Relaxed structures from a DFT study of these cases:
- (tert-butylimido)tris(dimethylamido)tantalum adsorbed on amorphous SiO2 with 4.1 OH per nm²
- the reaction O-H* + Ta(NtBu)(NMe2)3 → O-Ta(NHtBu)(NMe2)3* (Ta(NtBu)(NMe2)3 = (tert-butylimido)tris(dimethylamido)tantalum) on amorphous SiO2 with 4.1 OH per nm²
- the reaction O-H* + Ta(NtBu)(NMe2)3 → O-Ta(NtBu)(NMe2)2* + HNMe2 (Ta(NtBu)(NMe2)3 = (tert-butylimido)tris(dimethylamido)tantalum) on amorphous SiO2 with 4.1 OH per nm²

They can include metastable forms and reference structures, such as a clean host or a free molecule. Learned potentials proposed many of the starting structures, and made any amorphous part.

A slab (C10H39N4O60Si29Ta), relaxed in r2SCAN+rVV10 with the first 34 atoms held:
143
Lattice="12.0481 0 0 -0.1842 12.0409 0 0 0 32.5" pbc="T T F"
H 6.495 8.504 6
H 1.397 2.37 6.221
H 5.891 4.253 6.189
H 11.44 11.547 6.236
O 0.269 11.59 6.618
O 0.771 2.226 6.933
O 8.161 3.645 7.092
H 10.634 4.226 7.212
Si 6.606 3.958 7.436
Si 6.571 8.685 7.449
Si 0.771 0.764 7.654
O 7.192 10.182 7.744
H 2.94 4.14 7.884
Si 9.444 3.98 8.027
O 5.941 2.668 8.148
O 7.549 7.546 8.092
O 5.076 8.57 8.086
O 2.237 0.405 8.21
O 6.488 5.182 8.481
O 9.145 0.083 8.704
O 11.695 0.874 8.784
O 9.067 5.368 8.81
O 3.884 10.753 8.875
O 9.703 2.679 8.951
Si 7.654 6.183 8.968
Si 7.948 10.878 9
Si 3.326 0.06 9.346
Si 10.2 1.178 9.301
Si 4.285 9.267 9.312
O 8.806 9.659 9.647
O 2.968 8.441 9.835
O 6.863 11.426 10.101
O 5.329 9.28 10.562
O 2.308 11.819 10.685
Si 3.011 4.296 9.328
O 3.009 5.891 9.467
O 4.472 1.163 9.66
Si 5.364 2.515 9.67
O 4.377 3.744 9.99
O 1.793 3.591 10.135
O 7.315 6.417 10.536
Si 2.845 7.023 10.576
O 6.523 2.621 10.814
O 10.345 1.093 10.902
Si 9.195 9.466 11.215
O 1.401 6.803 11.28
O 11.714 3.281 11.538
O 10.684 9.983 11.493
Si 1.28 3.319 11.648
O 4.129 7.032 11.584
O 8.992 7.954 11.715
Si 7.109 11.489 11.705
O 9.036 3.18 11.778
Si 10.445 2.36 11.916
Si 4.96 8.403 11.912
O 7.964 0.86 12.042
Si 7.605 2.433 12.012
Si 7.651 7.074 11.968
Si 2 0.29 12.133
O 8.177 10.356 12.103
O 1.936 1.924 12.198
O 0.326 11.789 12.358
O 6.401 7.988 12.499
O 1.681 4.583 12.616
Si 1.167 6.132 12.746
O 5.869 11.325 12.733
O 3.972 9.27 12.847
Si 11.432 10.568 12.799
O 7.931 6.032 13.166
O 11.708 6.168 13.34
O 0.259 9.323 13.338
O 2.76 11.643 13.265
O 10.724 1.82 13.402
O 7.126 2.757 13.525
O 1.971 7.173 13.718
H 4.058 4.991 13.906
Si 3.367 10.294 13.945
O 10.364 11.21 13.86
H 2.584 3.094 14.338
Si 1.179 8.459 14.363
Si 5.959 11.278 14.383
Si 10.322 0.676 14.473
H 8.011 10.382 14.531
Si 8.279 6.418 14.72
O 9.714 7.187 14.721
O 8.775 0.972 14.836
Si 7.399 1.857 14.88
Si 11.214 6.602 14.856
O 2.29 9.51 14.876
O 7.119 10.244 14.871
O 4.566 10.696 14.936
O 6.249 0.726 14.966
C 4.331 4.974 14.968
H 5.208 4.324 15.08
H 7.022 8.243 15.163
H 4.62 5.989 15.252
C 2.817 3.146 15.403
O 7.125 7.309 15.403
O 0.145 7.791 15.416
H 3.627 2.429 15.599
O 8.469 5.058 15.6
O 11.284 0.728 15.766
N 3.225 4.491 15.784
O 11.206 5.332 15.844
H 9.399 4.94 15.884
H 1.937 2.837 15.969
H 7.626 3.695 16.069
O 7.29 2.78 16.181
H 11.252 1.496 16.344
H 11.95 5.203 16.561
H 4.074 8.762 16.664
H 4.788 7.203 17.099
H 10.881 3.253 17.254
Ta 2.596 5.416 17.409
C 4.056 7.956 17.405
H 1.733 9.246 17.414
N 2.719 7.384 17.534
H 4.763 3.23 17.671
N 0.88 4.9 17.827
H 0.186 2.299 17.933
C 1.764 8.351 18.045
H 0.768 7.916 18.08
C 11.428 3.001 18.168
H 10.328 5.538 18.268
H 4.394 8.37 18.365
C 4.798 3.67 18.666
C -0.019 4.275 18.782
N 3.887 4.797 18.771
H 10.735 2.514 18.858
H 5.831 3.989 18.853
H 2.047 8.675 19.057
C 10.902 5.249 19.15
H 4.554 2.891 19.401
H 11.324 6.154 19.593
H 1.58 3.232 19.811
H 10.22 4.795 19.872
C 0.746 3.894 20.053
C 3.965 5.434 20.073
H 3.288 6.29 20.13
H 4.984 5.793 20.27
H 1.148 4.789 20.53
H 0.09 3.388 20.765
H 3.694 4.736 20.877

A slab (C10H39N4O60Si29Ta), relaxed in r2SCAN+rVV10 with the first 34 atoms held:
143
Lattice="12.0481 0 0 -0.1842 12.0409 0 0 0 32.5" pbc="T T F"
H 6.495 8.504 6
H 1.397 2.37 6.221
H 5.891 4.253 6.189
H 11.44 11.547 6.236
O 0.269 11.59 6.618
O 0.771 2.226 6.933
O 8.161 3.645 7.092
H 10.634 4.226 7.212
Si 6.606 3.958 7.436
Si 6.571 8.685 7.449
Si 0.771 0.764 7.654
O 7.192 10.182 7.744
H 2.94 4.14 7.884
Si 9.444 3.98 8.027
O 5.941 2.668 8.148
O 7.549 7.546 8.092
O 5.076 8.57 8.086
O 2.237 0.405 8.21
O 6.488 5.182 8.481
O 9.145 0.083 8.704
O 11.695 0.874 8.784
O 9.067 5.368 8.81
O 3.884 10.753 8.875
O 9.703 2.679 8.951
Si 7.654 6.183 8.968
Si 7.948 10.878 9
Si 3.326 0.06 9.346
Si 10.2 1.178 9.301
Si 4.285 9.267 9.312
O 8.806 9.659 9.647
O 2.968 8.441 9.835
O 6.863 11.426 10.101
O 5.329 9.28 10.562
O 2.308 11.819 10.685
Si 2.961 4.281 9.341
O 2.836 5.864 9.558
O 4.457 1.177 9.656
Si 5.341 2.533 9.664
O 4.361 3.773 9.971
O 1.784 3.487 10.132
O 7.317 6.429 10.534
Si 2.846 7.044 10.631
O 6.486 2.635 10.821
O 10.336 1.075 10.903
Si 9.226 9.463 11.218
O 11.67 3.293 11.529
O 1.477 6.967 11.486
O 4.197 6.999 11.543
Si 1.24 3.294 11.649
O 10.721 9.935 11.584
O 8.999 7.954 11.721
Si 7.117 11.478 11.698
O 8.993 3.163 11.754
Si 10.406 2.364 11.889
Si 4.982 8.391 11.89
Si 7.557 2.443 12.023
Si 7.648 7.087 11.969
O 7.909 0.869 12.072
O 8.23 10.39 12.089
Si 2.023 0.244 12.162
O 1.802 1.866 12.227
O 6.425 8.039 12.493
O 1.668 4.583 12.574
O 0.473 11.527 12.573
O 5.876 11.234 12.698
Si 1.081 6.111 12.809
O 3.935 9.226 12.774
Si 11.386 10.455 12.971
O 11.543 5.972 13.054
O 7.856 6.053 13.178
O 2.972 11.75 13.196
O 10.717 1.798 13.372
O 7.08 2.787 13.534
H 3.894 4.697 13.688
O -0.133 9.15 13.772
Si 3.41 10.318 13.84
O 10.288 11.234 13.919
O 1.652 7.066 14.042
Si 5.975 11.228 14.344
H 10.545 3.365 14.384
O 10.021 4.175 14.421
Si 10.263 0.712 14.482
Si 10.878 5.571 14.504
H 8.093 10.507 14.472
H 2.443 2.922 14.591
O 2.195 9.663 14.625
C 4 5.053 14.721
H 4.223 6.121 14.697
Si 1.068 8.504 14.682
O 8.723 1.02 14.837
Si 8.141 6.416 14.761
O 9.748 6.686 14.837
O 7.225 10.31 14.848
O 6.191 0.692 14.876
Si 7.311 1.852 14.869
O 4.616 10.567 14.885
H 7.228 8.521 15.063
H 4.87 4.534 15.15
O 7.245 7.596 15.359
N 2.809 4.793 15.503
C 2.528 3.371 15.589
H 8.546 4.497 15.551
O -0.016 5.376 15.574
O 11.23 1.019 15.74
O 7.819 5.128 15.701
H 10.298 9.034 16.039
H 3.335 2.843 16.119
H 1.591 3.181 16.116
H 0.199 10.698 16.088
O 7.148 2.68 16.225
H 7.055 3.647 16.175
N 0.77 8.019 16.257
H 11.379 0.348 16.409
Ta 1.64 6.111 16.45
H 4.613 8.631 16.853
H 5.354 6.44 16.978
C 10.587 8.721 17.044
H 2.898 9.052 16.982
C 0.424 10.344 17.098
N 3.317 7.002 17.152
H 10.282 7.682 17.164
H 11.663 4.02 17.332
C 0.05 8.862 17.252
H 1.482 10.528 17.283
C 3.671 8.394 17.362
H 4.257 5.13 17.482
C 4.466 6.194 17.571
H 10.043 9.33 17.772
H -0.151 10.937 17.818
N 1.15 5.222 18.145
C 0.121 4.195 18.276
H 3.825 8.605 18.431
H 0.567 3.253 18.62
H 4.712 6.41 18.62
C 0.386 8.424 18.676
H 0.046 7.402 18.848
H 1.459 8.469 18.864
H 11.425 4.498 19.024
C 1.814 5.399 19.428
H 2.53 6.215 19.387
H -0.118 9.077 19.392
H 2.337 4.481 19.727
H 1.076 5.625 20.209

A slab (C10H39N4O60Si29Ta), relaxed in r2SCAN+rVV10 with the first 34 atoms held:
143
Lattice="12.0481 0 0 -0.1842 12.0409 0 0 0 32.5" pbc="T T F"
H 6.495 8.504 6
H 1.397 2.37 6.221
H 5.891 4.253 6.189
H 11.44 11.547 6.236
O 0.269 11.59 6.618
O 0.771 2.226 6.933
O 8.161 3.645 7.092
H 10.634 4.226 7.212
Si 6.606 3.958 7.436
Si 6.571 8.685 7.449
Si 0.771 0.764 7.654
O 7.192 10.182 7.744
H 2.94 4.14 7.884
Si 9.444 3.98 8.027
O 5.941 2.668 8.148
O 7.549 7.546 8.092
O 5.076 8.57 8.086
O 2.237 0.405 8.21
O 6.488 5.182 8.481
O 9.145 0.083 8.704
O 11.695 0.874 8.784
O 9.067 5.368 8.81
O 3.884 10.753 8.875
O 9.703 2.679 8.951
Si 7.654 6.183 8.968
Si 7.948 10.878 9
Si 3.326 0.06 9.346
Si 10.2 1.178 9.301
Si 4.285 9.267 9.312
O 8.806 9.659 9.647
O 2.968 8.441 9.835
O 6.863 11.426 10.101
O 5.329 9.28 10.562
O 2.308 11.819 10.685
Si 3.019 4.298 9.33
O 3.032 5.893 9.463
O 4.473 1.161 9.662
Si 5.368 2.512 9.67
O 4.383 3.739 9.995
O 1.802 3.601 10.148
O 7.311 6.414 10.535
Si 2.854 7.021 10.575
O 6.534 2.614 10.809
O 10.36 1.099 10.902
Si 9.193 9.454 11.21
O 1.416 6.782 11.279
O 10.687 9.97 11.463
O 11.721 3.289 11.551
O 4.136 7.038 11.584
Si 1.286 3.326 11.66
O 8.995 7.944 11.703
Si 7.117 11.49 11.704
O 9.049 3.174 11.8
Si 10.461 2.358 11.925
Si 4.971 8.404 11.915
O 7.994 0.854 12.021
Si 7.617 2.423 12.006
Si 7.658 7.062 11.971
Si 1.995 0.287 12.13
O 8.174 10.345 12.104
O 1.931 1.921 12.206
O 0.322 11.78 12.353
O 6.41 7.984 12.501
O 1.698 4.575 12.64
O 5.881 11.361 12.744
Si 1.177 6.131 12.755
Si 11.439 10.541 12.769
O 3.997 9.279 12.861
O 7.944 6.021 13.161
O 11.729 6.188 13.343
O 0.277 9.311 13.311
O 2.753 11.646 13.267
O 10.761 1.797 13.406
O 7.116 2.725 13.515
H 4.233 5.383 13.641
O 2 7.176 13.713
O 10.354 11.166 13.829
H 3.324 3.169 13.871
Si 3.368 10.299 13.949
Si 10.322 0.637 14.436
Si 1.182 8.447 14.352
H 7.957 10.282 14.392
Si 5.961 11.29 14.394
H 5.624 4.849 14.594
C 4.625 5.296 14.66
Si 8.342 6.405 14.714
O 9.737 7.243 14.671
O 8.784 0.944 14.801
Si 7.427 1.855 14.88
C 3.644 3.114 14.912
Si 11.213 6.577 14.884
O 2.283 9.516 14.872
O 7.113 10.236 14.859
O 4.553 10.738 14.942
O 6.275 0.725 15.016
H 4.591 2.569 14.964
H 4.714 6.287 15.096
H 7.051 8.201 15.176
H 2.882 2.52 15.435
O 7.178 7.273 15.419
O 0.165 7.797 15.421
N 3.757 4.459 15.471
O 8.594 5.045 15.566
O 11.274 0.744 15.75
H 9.579 4.982 15.8
O 11.163 5.337 15.849
H 7.758 3.706 16.029
H 0.786 2.664 16.24
O 7.358 2.81 16.158
H 11.268 11.957 16.2
H 4.075 8.304 16.308
H 0.286 4.896 16.739
H 3.747 1.74 17.226
H 5.508 7.708 17.158
H 11.49 2.839 17.348
C 0.522 2.962 17.253
Ta 3.045 4.63 17.283
C 4.58 8.266 17.274
N 0.891 4.377 17.47
H 1.809 8.377 17.531
H 4.815 9.291 17.571
N 3.369 6.261 17.866
H 5.311 1.911 18.02
H 1.024 2.315 17.977
C 4.23 2.02 18.163
C 3.677 7.596 18.311
C 2.372 8.384 18.465
N 3.888 3.382 18.565
H 2.587 9.42 18.736
C 0.391 4.85 18.779
H 3.905 1.304 18.929
H 11.366 4.649 18.852
H 0.563 5.921 18.858
H 1.75 7.947 19.249
H 0.909 4.338 19.592
H 5.329 6.957 19.56
C 4.405 7.529 19.658
H 5.6 3.607 19.775
C 4.509 3.706 19.838
H 4.655 8.535 20.002
H 4.268 4.725 20.129
H 3.774 7.054 20.413
H 4.159 3.022 20.621

A slab (C10H39N4O60Si29Ta), relaxed in r2SCAN+rVV10 with the first 34 atoms held:
143
Lattice="12.0481 0 0 -0.1842 12.0409 0 0 0 32.5" pbc="T T F"
H 6.495 8.504 6
H 1.397 2.37 6.221
H 5.891 4.253 6.189
H 11.44 11.547 6.236
O 0.269 11.59 6.618
O 0.771 2.226 6.933
O 8.161 3.645 7.092
H 10.634 4.226 7.212
Si 6.606 3.958 7.436
Si 6.571 8.685 7.449
Si 0.771 0.764 7.654
O 7.192 10.182 7.744
H 2.94 4.14 7.884
Si 9.444 3.98 8.027
O 5.941 2.668 8.148
O 7.549 7.546 8.092
O 5.076 8.57 8.086
O 2.237 0.405 8.21
O 6.488 5.182 8.481
O 9.145 0.083 8.704
O 11.695 0.874 8.784
O 9.067 5.368 8.81
O 3.884 10.753 8.875
O 9.703 2.679 8.951
Si 7.654 6.183 8.968
Si 7.948 10.878 9
Si 3.326 0.06 9.346
Si 10.2 1.178 9.301
Si 4.285 9.267 9.312
O 8.806 9.659 9.647
O 2.968 8.441 9.835
O 6.863 11.426 10.101
O 5.329 9.28 10.562
O 2.308 11.819 10.685
Si 2.959 4.282 9.341
O 2.833 5.863 9.56
O 4.457 1.178 9.655
Si 5.339 2.534 9.662
O 4.359 3.773 9.971
O 1.781 3.484 10.128
O 7.321 6.428 10.535
Si 2.842 7.045 10.633
O 6.488 2.635 10.814
O 10.331 1.068 10.903
Si 9.228 9.467 11.219
O 11.669 3.284 11.527
O 1.471 6.968 11.486
O 4.194 6.999 11.543
Si 1.24 3.292 11.647
O 10.719 9.941 11.593
O 9 7.958 11.719
Si 7.114 11.479 11.698
O 8.994 3.161 11.755
Si 10.405 2.357 11.886
Si 4.981 8.39 11.891
Si 7.553 2.446 12.019
Si 7.651 7.09 11.969
O 7.904 0.871 12.081
O 8.229 10.393 12.09
Si 2.026 0.243 12.164
O 1.805 1.866 12.225
O 6.425 8.037 12.491
O 1.665 4.584 12.566
O 0.474 11.531 12.574
O 5.873 11.234 12.697
Si 1.074 6.11 12.808
O 3.937 9.226 12.775
Si 11.385 10.465 12.98
O 11.536 5.957 13.053
O 7.868 6.062 13.182
O 2.973 11.747 13.196
O 10.708 1.802 13.377
O 7.064 2.803 13.523
H 3.905 4.699 13.652
O 11.906 9.16 13.786
Si 3.408 10.315 13.843
O 10.29 11.262 13.916
O 1.64 7.067 14.04
H 10.504 3.355 14.289
Si 5.969 11.235 14.342
O 10.007 4.171 14.436
Si 10.238 0.723 14.497
Si 10.88 5.559 14.508
H 8.094 10.522 14.476
H 2.45 2.917 14.56
O 2.195 9.657 14.625
C 4.01 5.055 14.685
H 4.227 6.124 14.661
Si 1.06 8.507 14.692
Si 8.151 6.427 14.764
O 6.174 0.705 14.864
O 8.705 1.062 14.853
Si 7.28 1.875 14.863
O 9.759 6.679 14.853
O 7.225 10.329 14.851
O 4.616 10.567 14.886
H 4.883 4.541 15.113
H 7.243 8.538 15.066
O 7.259 7.612 15.357
H 8.53 4.502 15.544
N 2.822 4.789 15.469
C 2.551 3.366 15.557
O -0.004 5.35 15.565
O 7.811 5.139 15.702
O 11.173 0.912 15.803
H 3.37 2.841 16.071
H 1.626 3.17 16.102
H 10.318 9.042 16.08
O 7.11 2.705 16.217
H 7.026 3.673 16.166
H 0.2 10.714 16.158
N 0.778 8.001 16.263
Ta 1.654 6.102 16.431
H 10.827 1.415 16.542
H 4.634 8.607 16.833
H 5.374 6.413 16.936
H 2.92 9.029 16.981
N 3.34 6.976 17.132
C 10.61 8.713 17.079
C 0.461 10.318 17.141
H 10.295 7.676 17.191
H 11.627 4.067 17.328
C 3.696 8.368 17.349
C 0.075 8.842 17.279
H 1.527 10.479 17.302
H 4.279 5.102 17.445
C 4.491 6.165 17.536
H 10.079 9.323 17.815
H -0.089 10.912 17.874
N 1.17 5.197 18.123
C 0.112 4.202 18.265
H 3.86 8.571 18.418
H 0.534 3.239 18.584
H 4.747 6.376 18.583
C 0.416 8.374 18.692
H 0.061 7.356 18.855
H 1.492 8.399 18.871
H 11.444 4.516 19.035
C 1.852 5.348 19.401
H 2.598 6.134 19.353
H -0.069 9.028 19.419
H 2.34 4.41 19.696
H 1.13 5.603 20.188

A slab (C10H39N4O60Si29Ta), relaxed in r2SCAN+rVV10 with the first 34 atoms held:
143
Lattice="12.0481 0 0 -0.1842 12.0409 0 0 0 32.5" pbc="T T F"
H 6.495 8.504 6
H 1.397 2.37 6.221
H 5.891 4.253 6.189
H 11.44 11.547 6.236
O 0.269 11.59 6.618
O 0.771 2.226 6.933
O 8.161 3.645 7.092
H 10.634 4.226 7.212
Si 6.606 3.958 7.436
Si 6.571 8.685 7.449
Si 0.771 0.764 7.654
O 7.192 10.182 7.744
H 2.94 4.14 7.884
Si 9.444 3.98 8.027
O 5.941 2.668 8.148
O 7.549 7.546 8.092
O 5.076 8.57 8.086
O 2.237 0.405 8.21
O 6.488 5.182 8.481
O 9.145 0.083 8.704
O 11.695 0.874 8.784
O 9.067 5.368 8.81
O 3.884 10.753 8.875
O 9.703 2.679 8.951
Si 7.654 6.183 8.968
Si 7.948 10.878 9
Si 3.326 0.06 9.346
Si 10.2 1.178 9.301
Si 4.285 9.267 9.312
O 8.806 9.659 9.647
O 2.968 8.441 9.835
O 6.863 11.426 10.101
O 5.329 9.28 10.562
O 2.308 11.819 10.685
Si 3.013 4.296 9.328
O 3.012 5.891 9.467
O 4.472 1.163 9.66
Si 5.364 2.514 9.67
O 4.378 3.743 9.991
O 1.794 3.592 10.135
O 7.314 6.418 10.535
Si 2.846 7.023 10.575
O 6.524 2.619 10.814
O 10.344 1.092 10.902
Si 9.194 9.466 11.215
O 1.402 6.801 11.277
O 11.714 3.279 11.536
O 10.682 9.985 11.494
Si 1.279 3.318 11.647
O 4.129 7.032 11.584
O 8.993 7.953 11.714
Si 7.108 11.488 11.706
O 9.036 3.179 11.779
Si 10.445 2.359 11.916
Si 4.96 8.403 11.912
O 7.964 0.859 12.045
Si 7.606 2.432 12.013
Si 7.65 7.074 11.967
Si 2 0.29 12.133
O 8.176 10.355 12.103
O 1.937 1.924 12.198
O 0.326 11.789 12.359
O 6.402 7.989 12.499
O 1.678 4.582 12.617
Si 1.164 6.131 12.743
O 5.867 11.325 12.733
O 3.972 9.27 12.847
Si 11.431 10.569 12.801
O 7.93 6.03 13.163
O 11.703 6.171 13.333
O 0.257 9.323 13.339
O 2.759 11.641 13.265
O 10.726 1.821 13.403
O 7.126 2.757 13.526
O 1.969 7.171 13.717
H 4.005 4.891 13.923
Si 3.366 10.293 13.946
O 10.364 11.212 13.863
H 2.442 3.065 14.391
Si 1.177 8.457 14.362
Si 5.958 11.277 14.383
Si 10.323 0.679 14.475
H 8.007 10.373 14.521
Si 8.277 6.416 14.718
O 9.71 7.189 14.718
O 8.777 0.977 14.84
Si 11.209 6.601 14.85
Si 7.398 1.859 14.881
O 2.29 9.506 14.875
O 7.117 10.241 14.87
O 4.564 10.697 14.937
O 6.25 0.725 14.966
C 4.271 4.9 14.987
H 5.138 4.239 15.123
H 4.575 5.918 15.241
H 7.013 8.235 15.162
C 2.708 3.12 15.449
O 7.12 7.302 15.403
O 0.143 7.788 15.414
H 3.507 2.387 15.627
O 8.47 5.055 15.596
O 11.287 0.73 15.769
N 3.154 4.459 15.81
O 11.201 5.325 15.831
H 9.403 4.936 15.871
H 1.839 2.834 16.042
H 7.623 3.695 16.071
O 7.285 2.781 16.183
H 11.248 1.496 16.351
H 11.929 5.207 16.569
H 4.096 8.703 16.634
H 4.773 7.135 17.097
H 10.826 3.273 17.279
Ta 2.55 5.411 17.429
C 4.062 7.913 17.391
H 1.765 9.259 17.394
N 2.714 7.376 17.542
H 4.591 3.126 17.729
N 0.826 4.926 17.847
H 0.113 2.328 18.002
C 1.782 8.373 18.04
H 0.778 7.958 18.087
C 11.357 3.041 18.207
H 10.271 5.586 18.236
H 4.418 8.338 18.34
C 4.662 3.587 18.714
C 11.957 4.325 18.801
N 3.823 4.77 18.798
H 10.65 2.575 18.896
H 5.715 3.845 18.885
H 2.078 8.707 19.045
C 10.831 5.314 19.132
H 4.375 2.843 19.469
H 11.251 6.225 19.561
H 1.486 3.294 19.875
H 10.135 4.88 19.854
C 0.656 3.971 20.091
C 3.941 5.425 20.088
H 3.323 6.325 20.127
H 4.982 5.717 20.281
H 1.063 4.875 20.548
H -0.012 3.491 20.809
H 3.623 4.761 20.904

A slab (C8H32N3O60Si29Ta), relaxed in r2SCAN+rVV10 with the first 34 atoms held:
133
Lattice="12.0481 0 0 -0.1842 12.0409 0 0 0 32.5" pbc="T T F"
H 6.495 8.504 6
H 1.397 2.37 6.221
H 5.891 4.253 6.189
H 11.44 11.547 6.236
O 0.269 11.59 6.618
O 0.771 2.226 6.933
O 8.161 3.645 7.092
H 10.634 4.226 7.212
Si 6.606 3.958 7.436
Si 6.571 8.685 7.449
Si 0.771 0.764 7.654
O 7.192 10.182 7.744
H 2.94 4.14 7.884
Si 9.444 3.98 8.027
O 5.941 2.668 8.148
O 7.549 7.546 8.092
O 5.076 8.57 8.086
O 2.237 0.405 8.21
O 6.488 5.182 8.481
O 9.145 0.083 8.704
O 11.695 0.874 8.784
O 9.067 5.368 8.81
O 3.884 10.753 8.875
O 9.703 2.679 8.951
Si 7.654 6.183 8.968
Si 7.948 10.878 9
Si 3.326 0.06 9.346
Si 10.2 1.178 9.301
Si 4.285 9.267 9.312
O 8.806 9.659 9.647
O 2.968 8.441 9.835
O 6.863 11.426 10.101
O 5.329 9.28 10.562
O 2.308 11.819 10.685
Si 3.011 4.303 9.332
O 3.005 5.897 9.477
O 4.472 1.165 9.662
Si 5.366 2.517 9.672
O 4.379 3.747 9.988
O 1.797 3.609 10.157
O 7.32 6.425 10.535
Si 2.847 7.027 10.591
O 6.528 2.63 10.816
O 10.36 1.1 10.901
Si 9.204 9.468 11.208
O 1.416 6.795 11.321
O 10.699 9.991 11.442
O 11.731 3.282 11.571
O 4.135 7.039 11.591
Si 1.299 3.328 11.674
O 9.005 7.959 11.716
Si 7.119 11.491 11.704
O 9.051 3.18 11.79
Si 10.459 2.359 11.925
Si 4.967 8.409 11.916
O 7.982 0.863 12.012
Si 7.616 2.432 12.01
Si 7.659 7.081 11.966
Si 2.017 0.303 12.133
O 8.194 10.363 12.103
O 1.968 1.935 12.208
O 0.331 11.823 12.344
O 6.413 7.999 12.497
O 1.697 4.577 12.661
Si 11.467 10.565 12.738
O 5.887 11.334 12.741
Si 1.184 6.125 12.791
O 3.977 9.279 12.849
O 7.943 6.033 13.157
O 0.343 9.331 13.218
O 2.771 11.655 13.264
O 10.738 1.799 13.409
O 11.724 6.158 13.4
O 7.143 2.729 13.529
O 1.982 7.173 13.763
O 10.393 11.154 13.828
Si 3.381 10.309 13.948
Si 1.194 8.498 14.322
Si 10.32 0.623 14.429
H 7.988 10.308 14.438
Si 5.971 11.271 14.394
H 2.171 2.806 14.677
Si 8.279 6.417 14.714
O 9.696 7.223 14.721
O 8.767 0.873 14.771
Si 7.429 1.82 14.875
H 3.75 4.646 14.911
Si 11.205 6.678 14.88
O 2.285 9.544 14.873
O 7.125 10.22 14.861
O 4.575 10.699 14.943
O 6.259 0.714 14.99
H 6.984 8.207 15.181
O 7.112 7.274 15.406
O 0.098 7.931 15.364
O 8.51 5.048 15.57
O 11.27 0.798 15.732
C 1.95 2.871 15.748
H 0.912 2.555 15.886
H 9.412 4.983 15.933
H 7.702 3.662 16.05
C 3.534 4.665 15.988
O 11.278 5.504 15.978
O 7.415 2.735 16.181
N 2.172 4.226 16.236
H 11.369 0.051 16.324
H 2.592 2.148 16.269
H 3.679 5.679 16.351
H 4.258 4.002 16.48
H 3.157 8.17 16.986
H 11.111 2.761 17.193
Ta 0.705 5.048 17.266
H 0.797 9.014 17.507
N 1.421 6.445 18.077
C 3.286 7.993 18.054
H 4.011 7.188 18.189
C 11.274 2.754 18.275
H 11.777 1.808 18.518
H 3.694 8.902 18.502
C 0.957 8.784 18.559
H 10.285 2.747 18.749
N 0.001 3.904 18.71
C 1.95 7.625 18.708
H -0.004 8.515 19.001
H 1.338 9.675 19.064
C 0.154 3.947 20.149
C 2.173 7.334 20.197
H 2.839 6.478 20.32
H 0.742 4.815 20.437
H 0.66 3.045 20.517
H 11.225 4 20.645
H 1.223 7.112 20.687
H 2.621 8.198 20.692
